Relaxed structures: Im-3m V(110) on P4/nmm BaZrN2(001)

8 cells of V(110) on 3 of BaZrN2(001), with [001] along [110]; the film is strained by +4.8% and −1.2% in the plane and −3.1% along its normal. The learned potential PET-MAD placed the film on the substrate, for up to three pairs of terminations. DFT then relaxed up to 6 Å on each side of the interface, with the rest of the substrate held and the rest of the film rigid, and the same atoms of each slab alone.

The interface (Ba18N36V48Zr18), relaxed in r2SCAN+rVV10:
120
Lattice="4.1627 4.1627 0 -8.3253 4.1627 0 0 0 50.4" pbc="T T F"
Ba -4.155 2.078 7.457
Ba 0.008 2.078 7.457
Ba -4.155 6.241 7.457
N -6.248 4.157 7.805
N -2.086 4.157 7.805
N 2.077 4.157 7.805
Zr -6.243 4.161 9.781
Zr -2.081 4.161 9.781
Zr 2.082 4.161 9.781
N -2.082 2.079 10.518
N -4.16 4.159 10.515
N 0.002 4.159 10.515
N -6.244 6.242 10.518
N -2.082 6.242 10.518
N -4.16 8.322 10.515
Zr -4.163 2.081 11.238
Zr 0 2.081 11.238
Zr -4.163 6.244 11.238
N -4.163 2.081 13.228
N 0 2.081 13.228
N -4.163 6.244 13.228
Ba -6.244 4.163 13.411
Ba -2.081 4.163 13.411
Ba 2.081 4.163 13.411
Ba -4.163 2.081 15.956
Ba 0 2.081 15.956
Ba -4.163 6.244 15.956
N -6.244 4.163 16.138
N -2.081 4.163 16.138
N 2.081 4.163 16.138
Zr -6.244 4.163 18.13
Zr -2.081 4.163 18.13
Zr 2.081 4.163 18.13
N 0 0 18.864
N -2.081 2.081 18.864
N 2.081 2.081 18.864
N -4.163 4.163 18.864
N 0 4.163 18.864
N -2.081 6.244 18.864
Zr -4.163 2.081 19.598
Zr 0 2.081 19.598
Zr -4.163 6.244 19.598
N -4.163 2.081 21.59
N 0 2.081 21.59
N -4.163 6.244 21.59
Ba -6.244 4.163 21.772
Ba -2.081 4.163 21.772
Ba 2.081 4.163 21.772
Ba -4.163 2.081 24.317
Ba 0 2.081 24.317
Ba -4.163 6.244 24.317
N -6.244 4.163 24.5
N -2.081 4.163 24.5
N 2.081 4.163 24.5
Zr -6.248 4.168 26.479
Zr -2.076 4.159 26.48
Zr 2.081 4.163 26.499
N -4.162 4.164 27.145
N -2.08 6.245 27.144
N -0.008 0.049 27.259
N -2.033 2.073 27.261
N 2.033 2.09 27.263
N 0.008 4.115 27.264
Zr -4.156 2.078 27.908
Zr -4.166 6.251 27.906
Zr -0.001 2.081 28.046
N -4.195 2.12 29.834
N -4.126 6.216 29.831
Ba -6.143 4.069 30.051
Ba 2.08 4.159 30.099
Ba -2.179 4.265 30.054
N -0.001 2.077 30.235
V -0.003 2.071 32.113
V -2.57 2.534 32.99
V -5.16 3.071 33.011
V 2.082 4.153 33.049
V -0.481 4.642 32.998
V -3.159 5.22 33.02
V -5.759 5.762 33
V -3.68 7.81 32.989
V -1.032 1.036 34.839
V 1.041 3.104 34.84
V -1.556 3.628 34.864
V -4.158 4.15 34.897
V -6.762 4.671 34.863
V 0.535 5.704 34.915
V -2.076 6.232 34.891
V -4.687 6.763 34.913
V 0.007 2.072 36.898
V -2.571 2.585 36.936
V -5.182 3.1 36.938
V -0.507 4.651 36.93
V -3.129 5.207 36.939
V -5.74 5.721 36.936
V -3.642 7.819 36.928
V 2.088 4.153 36.953
V -1.036 1.029 38.94
V 1.046 3.11 38.94
V -1.556 3.631 38.94
V -4.158 4.151 38.94
V -6.759 4.671 38.94
V 0.525 5.712 38.94
V -2.076 6.232 38.94
V -4.678 6.753 38.94
V 0.004 2.061 41.019
V -2.598 2.582 41.019
V -5.2 3.102 41.019
V 2.085 4.142 41.019
V -0.517 4.663 41.019
V -3.118 5.183 41.019
V -5.72 5.703 41.019
V -3.639 7.785 41.019
V -1.036 1.017 42.923
V 1.045 3.098 42.923
V -1.556 3.619 42.923
V -4.158 4.139 42.923
V -6.76 4.66 42.923
V 0.525 5.7 42.923
V -2.077 6.22 42.923
V -4.678 6.741 42.923

The strained slab of Im-3m V(110) alone (V48), relaxed in r2SCAN+rVV10:
48
Lattice="4.1627 4.1627 0 -8.3253 4.1627 0 0 0 23.04" pbc="T T F"
V 0.003 2.073 6.56
V -2.599 2.593 6.56
V -5.2 3.114 6.56
V 2.084 4.154 6.56
V -0.517 4.675 6.56
V -3.119 5.195 6.56
V -5.721 5.715 6.56
V -3.639 7.797 6.56
V -1.036 1.033 8.467
V 1.045 3.114 8.467
V -1.556 3.635 8.467
V -4.158 4.155 8.467
V -6.76 4.676 8.467
V 0.525 5.716 8.467
V -2.077 6.236 8.467
V -4.678 6.757 8.467
V 0.006 2.076 10.527
V -2.596 2.596 10.527
V -5.197 3.117 10.527
V 2.087 4.157 10.527
V -0.514 4.678 10.527
V -3.116 5.198 10.527
V -5.718 5.718 10.527
V -3.636 7.8 10.527
V -1.036 1.035 12.53
V 1.045 3.117 12.53
V -1.557 3.637 12.53
V -4.158 4.157 12.53
V -6.76 4.678 12.53
V 0.525 5.718 12.53
V -2.077 6.239 12.53
V -4.678 6.759 12.53
V 0.003 2.067 14.609
V -2.599 2.588 14.609
V -5.2 3.108 14.609
V 2.084 4.149 14.609
V -0.517 4.669 14.609
V -3.119 5.189 14.609
V -5.721 5.71 14.609
V -3.639 7.791 14.609
V -1.036 1.023 16.513
V 1.045 3.105 16.513
V -1.557 3.625 16.513
V -4.158 4.145 16.513
V -6.76 4.666 16.513
V 0.525 5.706 16.513
V -2.077 6.227 16.513
V -4.679 6.747 16.513
